Relaxed structures: CsRb3Pt2Sb4

In CsRb3Pt2Sb4, every Pt atom was replaced by Mn, Rh, Ir or Pb. Each began in the structure of CsRb3Pt2Sb4, and the atoms and the lattice relaxed within its symmetry.

CsRb3Pt2Sb4 (Amm2), relaxed in r2SCAN (VASP):
{"group": "Amm2", "cell": {"a": 6.831, "b": 7.458, "c": 14.564}, "sites": [["Cs", "2b", 0.5, 0, 0.6072], ["Pt", "4c", 0.2518, 0, 0.9998], ["Rb", "2a", 0, 0, 0.399], ["Rb", "2a", 0, 0, 0.8033], ["Rb", "2b", 0.5, 0, 0.1966], ["Sb", "4d", 0, 0.1887, 0.101], ["Sb", "4e", 0.5, 0.1888, 0.8962]]}

CsRb3Pt2Sb4 (Amm2), relaxed in PBEsol (VASP):
{"group": "Amm2", "cell": {"a": 6.662, "b": 7.222, "c": 14.642}, "sites": [["Cs", "2b", 0.5, 0, 0.6058], ["Pt", "4c", 0.2525, 0, 0], ["Rb", "2a", 0, 0, 0.4003], ["Rb", "2a", 0, 0, 0.8034], ["Rb", "2b", 0.5, 0, 0.1965], ["Sb", "4d", 0, 0.196, 0.1015], ["Sb", "4e", 0.5, 0.1962, 0.8955]]}

CsRb3Mn2Sb4 (Amm2), spin-polarized, relaxed in PBEsol (VASP):
{"group": "Amm2", "cell": {"a": 5.995, "b": 7.504, "c": 15.853}, "sites": [["Cs", "2b", 0.5, 0, 0.5983], ["Mn", "4c", 0.2562, 0, 0.9991], ["Rb", "2a", 0, 0, 0.4114], ["Rb", "2a", 0, 0, 0.7864], ["Rb", "2b", 0.5, 0, 0.213], ["Sb", "4d", 0, 0.1959, 0.0994], ["Sb", "4e", 0.5, 0.2007, 0.897]]}

CsRb3Rh2Sb4 (Amm2), relaxed in PBEsol (VASP):
{"group": "Amm2", "cell": {"a": 6.13, "b": 7.363, "c": 15.18}, "sites": [["Cs", "2b", 0.5, 0, 0.6049], ["Rb", "2a", 0, 0, 0.4036], ["Rb", "2a", 0, 0, 0.7997], ["Rb", "2b", 0.5, 0, 0.2039], ["Rh", "4c", 0.2689, 0, 0.0035], ["Sb", "4d", 0, 0.196, 0.0967], ["Sb", "4e", 0.5, 0.196, 0.8937]]}

CsRb3Ir2Sb4 (Amm2), unstable to distortion according to a learned potential, relaxed in PBEsol (VASP):
{"group": "Amm2", "cell": {"a": 7.1, "b": 8.913, "c": 11.938}, "sites": [["Cs", "2b", 0.5, 0, 0.3692], ["Ir", "4c", 0.1998, 0, 0.9656], ["Rb", "2a", 0, 0, 0.2165], ["Rb", "2a", 0, 0, 0.702], ["Rb", "2b", 0.5, 0, 0.756], ["Sb", "4d", 0, 0.2372, 0.9661], ["Sb", "4e", 0.5, 0.1548, 0.0464]]}

CsRb3Pb2Sb4 (Amm2), relaxed in PBEsol (VASP):
{"group": "Amm2", "cell": {"a": 6.317, "b": 6.734, "c": 19.605}, "sites": [["Cs", "2b", 0.5, 0, 0.5707], ["Pb", "4c", 0.2498, 0, 0.9988], ["Rb", "2a", 0, 0, 0.4297], ["Rb", "2a", 0, 0, 0.7891], ["Rb", "2b", 0.5, 0, 0.2113], ["Sb", "4d", 0, 0.2085, 0.1278], ["Sb", "4e", 0.5, 0.2108, 0.873]]}

CsRb3Pb2Sb4 (Amm2), held on the lattice of CsRb3Pt2Sb4, relaxed in r2SCAN (VASP):
{"group": "Amm2", "cell": {"a": 6.836, "b": 7.477, "c": 14.54}, "sites": [["Cs", "2b", 0.5, 0, 0.5841], ["Pb", "4c", 0.2501, 0, 0.0006], ["Rb", "2a", 0, 0, 0.4103], ["Rb", "2a", 0, 0, 0.801], ["Rb", "2b", 0.5, 0, 0.2002], ["Sb", "4d", 0, 0.1822, 0.1572], ["Sb", "4e", 0.5, 0.1824, 0.8444]]}

CsRb3Pb2Sb4 (Amm2), held on the lattice of CsRb3Pt2Sb4, relaxed in PBEsol (VASP):
{"group": "Amm2", "cell": {"a": 6.677, "b": 7.279, "c": 14.573}, "sites": [["Cs", "2b", 0.5, 0, 0.5866], ["Pb", "4c", 0.2504, 0, 0.0006], ["Rb", "2a", 0, 0, 0.4086], ["Rb", "2a", 0, 0, 0.8037], ["Rb", "2b", 0.5, 0, 0.1975], ["Sb", "4d", 0, 0.1879, 0.1563], ["Sb", "4e", 0.5, 0.1881, 0.8449]]}
